Relaxed crystal structures

ScInSe3 (Cmc21), relaxed in r2SCAN:
{"group": "Cmc2_1", "cell": {"a": 3.894, "b": 19.783, "c": 6.904}, "sites": [["Sc", "4a", 0, 0.1687, 0], ["In", "4a", 0, 0.3586, 0.0157], ["Se", "4a", 0, 0.0888, 0.3144], ["Se", "4a", 0, 0.2453, 0.6555], ["Se", "4a", 0, 0.4087, 0.3618]]}

ScInSe3 (Fddd), relaxed in r2SCAN:
{"group": "Fddd", "origin": 2, "cell": {"a": 11.289, "b": 7.821, "c": 23.197}, "sites": [["Sc", "16g", 0.125, 0.125, 0.0442], ["In", "16g", 0.125, 0.125, 0.3731], ["Se", "16f", 0.125, 0.3682, 0.125], ["Se", "32h", 0.1165, 0.378, 0.4575]]}

In2Se2S (Cc), relaxed in r2SCAN:
{"group": "Cc", "cell": {"a": 7.062, "b": 12.267, "c": 7.116, "beta": 109.15}, "sites": [["In", "4a", 0, 0.2428, 0], ["In", "4a", 0.0373, 0.4147, 0.5057], ["Se", "4a", 0.3586, 0.079, 0.6162], ["S", "4a", 0.3974, 0.4167, 0.64], ["Se", "4a", 0.3916, 0.2661, 0.1096]]}

ScInTe3 (Fddd), relaxed in r2SCAN:
{"group": "Fddd", "origin": 2, "cell": {"a": 12.159, "b": 8.468, "c": 24.949}, "sites": [["Sc", "16g", 0.125, 0.125, 0.0448], ["In", "16g", 0.125, 0.125, 0.3699], ["Te", "16f", 0.125, 0.3722, 0.125], ["Te", "32h", 0.1176, 0.3751, 0.4588]]}

In4SeS5 (Pmmn), relaxed in r2SCAN:
{"group": "Pmmn", "origin": 2, "cell": {"a": 7.785, "b": 10.351, "c": 6.143}, "sites": [["In", "4e", 0.25, 0.5094, 0.0133], ["In", "4f", 0.001, 0.25, 0.5018], ["Se", "2a", 0.25, 0.25, 0.7792], ["S", "2b", 0.25, 0.75, 0.2428], ["S", "8g", 0.0038, 0.5646, 0.754]]}

In4SeS5 (Imma), relaxed in r2SCAN:
{"group": "Imma", "cell": {"a": 7.733, "b": 7.682, "c": 32.771}, "sites": [["In", "4a", 0, 0, 0], ["In", "4d", 0.25, 0.25, 0.75], ["In", "4e", 0, 0.25, 0.2045], ["In", "4e", 0, 0.25, 0.5447], ["In", "8h", 0, 0.0177, 0.6686], ["In", "8i", 0.2628, 0.25, 0.417], ["S", "8h", 0, 0.0078, 0.7497], ["S", "8i", 0.2546, 0.25, 0.4982], ["Se", "8h", 0, -0.0027, 0.0808], ["S", "8i", 0.2636, 0.25, 0.8274], ["S", "8h", 0, 0.0197, 0.4123], ["S", "8i", 0.2739, 0.25, 0.164]]}
